Relaxed structures: PbO on ZrSe3

In the stack, the two sheets are strained by up to about 3% to share a cell.

The stack (O24Pb24Se54Zr18), relaxed in r2SCAN+rVV10:
120
Lattice="11.6808 0 0 -0.1203 15.8878 0 0 0 26.3136" pbc="T T F"
Se 7.963 0.253 7.008
Se 5.746 1.04 7.03
Se 2.759 2.018 7.007
Se 0.543 2.807 7.027
Se 9.235 3.783 7.007
Se 7.019 4.569 7.025
Se 4.03 5.547 7.009
Se 1.814 6.334 7.027
Se 10.505 7.313 7.006
Se 8.289 8.101 7.027
Se 5.3 9.077 7.006
Se 3.084 9.866 7.025
Se 0.096 10.844 7.007
Se 9.56 11.631 7.028
Se 6.571 12.609 7.005
Se 4.355 13.397 7.028
Se 1.368 14.375 7.006
Se 10.832 15.162 7.026
Zr 7.5 2.409 8.65
Zr 3.564 7.704 8.649
Zr 4.837 11.233 8.65
Zr 1.024 0.643 8.65
Zr 2.295 4.173 8.653
Zr 8.769 5.938 8.651
Zr 10.042 9.469 8.65
Zr 11.314 13.001 8.651
Zr 6.109 14.764 8.652
Se 10.104 1.526 9.597
Se 4.899 3.289 9.603
Se 11.372 5.058 9.602
Se 6.166 6.82 9.596
Se 0.966 8.586 9.605
Se 7.437 10.355 9.594
Se 2.238 12.118 9.609
Se 8.715 13.88 9.594
Se 3.505 15.65 9.607
Se 6.867 0.644 10.637
Se 1.665 2.405 10.64
Se 8.138 4.171 10.64
Se 2.933 5.939 10.64
Se 9.411 7.701 10.637
Se 4.203 9.468 10.64
Se 10.684 11.233 10.638
Se 5.476 12.998 10.638
Se 0.274 14.762 10.641
Zr 4.263 1.532 11.595
Zr 10.747 3.285 11.587
Zr 5.533 5.06 11.585
Zr 0.336 6.813 11.594
Zr 6.804 8.592 11.579
Zr 1.607 10.347 11.595
Zr 8.081 12.116 11.583
Zr 2.875 13.887 11.596
Zr 9.355 15.641 11.579
Se 11.221 1.113 13.206
Se 9.008 1.917 13.207
Se 6.016 2.898 13.233
Se 3.799 3.687 13.238
Se 0.814 4.652 13.225
Se 10.279 5.441 13.248
Se 7.29 6.423 13.182
Se 5.076 7.225 13.231
Se 11.536 8.964 13.219
Se 8.568 9.949 13.182
Se 3.36 11.728 13.223
Se 1.136 12.5 13.242
Se 9.819 13.482 13.24
Se 7.605 14.28 13.192
Se 4.636 15.265 13.209
Se 2.533 0.146 13.269
Se 2.079 8.192 13.254
Se 6.355 10.745 13.254
Pb 4.188 2.147 16.883
Pb 0.298 2.165 16.882
Pb 8.076 2.157 16.894
Pb 0.267 6.137 16.883
Pb 4.153 6.12 16.882
Pb 8.057 6.126 16.894
Pb 0.24 10.109 16.884
Pb 4.128 10.092 16.878
Pb 8.019 10.1 16.899
Pb 0.205 14.08 16.878
Pb 4.093 14.064 16.883
Pb 7.995 14.071 16.9
O 0.31 0.176 18.073
O 4.202 0.163 18.076
O 8.097 0.171 18.086
O 2.242 2.157 18.124
O 6.13 2.156 18.134
O 10.032 2.156 18.123
O 0.281 4.148 18.075
O 4.173 4.136 18.075
O 8.067 4.143 18.087
O 2.208 6.129 18.127
O 6.103 6.128 18.124
O 10.005 6.128 18.131
O 0.251 8.121 18.076
O 4.142 8.108 18.073
O 8.037 8.113 18.085
O 2.182 10.102 18.126
O 6.071 10.1 18.132
O 9.973 10.1 18.124
O 0.221 12.092 18.075
O 4.112 12.081 18.074
O 8.007 12.086 18.089
O 2.148 14.073 18.125
O 6.042 14.072 18.125
O 9.944 14.072 18.132
Pb 2.255 0.17 19.312
Pb 6.146 0.168 19.317
Pb 10.049 0.173 19.315
Pb 2.226 4.142 19.313
Pb 6.116 4.144 19.317
Pb 10.019 4.141 19.315
Pb 2.197 8.115 19.313
Pb 6.085 8.111 19.315
Pb 9.988 8.115 19.315
Pb 2.166 12.087 19.312
Pb 6.054 12.086 19.317
Pb 9.96 12.086 19.317
